Relaxed surfaces of InY2As2 (P4/nmm)

Miller indices refer to the conventional cell with roughly a = 4.1 Å, c = 14.0 Å. A slab's termination, or an adsorbate's site, needn't be the most stable one. Unless it was free, the lattice is the bulk crystal's, which may come from another functional.

A (001) slab (4 As, 2 In and 4 Y atoms), relaxed in r2SCAN with the first 2 atoms held:
10
Lattice="4.1299 0 0 0 4.1299 0 0 0 26.8957" pbc="T T F"
Y 1.032 1.032 13.417
As 3.097 3.097 13.416
In 3.097 1.032 7.7
In 1.032 3.097 7.7
As 1.032 1.032 10.41
Y 3.097 3.097 10.595
As 1.032 1.032 16.283
Y 3.097 3.097 16.341
Y 1.032 1.032 19.108
As 3.097 3.097 19.277

A (001) slab (8 As, 4 In and 8 Y atoms), relaxed in r2SCAN with the first 8 atoms held:
20
Lattice="4.1299 0 0 0 8.2597 0 0 0 29.7292" pbc="T T F"
As 3.097 1.032 13.416
Y 1.032 3.097 13.417
As 3.097 5.162 13.416
Y 1.032 7.227 13.417
Y 3.097 1.032 16.312
As 1.032 3.097 16.314
Y 3.097 5.162 16.312
As 1.032 7.227 16.314
In 3.097 3.033 7.776
In 1.032 5.214 8.105
As 1.032 7.231 10.321
As 1.032 3.127 10.386
Y 3.097 1.023 10.575
Y 3.097 5.214 10.686
Y 1.032 7.175 19.044
Y 1.032 3.107 19.154
As 3.097 1.002 19.343
As 3.097 5.159 19.408
In 3.097 7.176 21.625
In 1.032 1.097 21.953
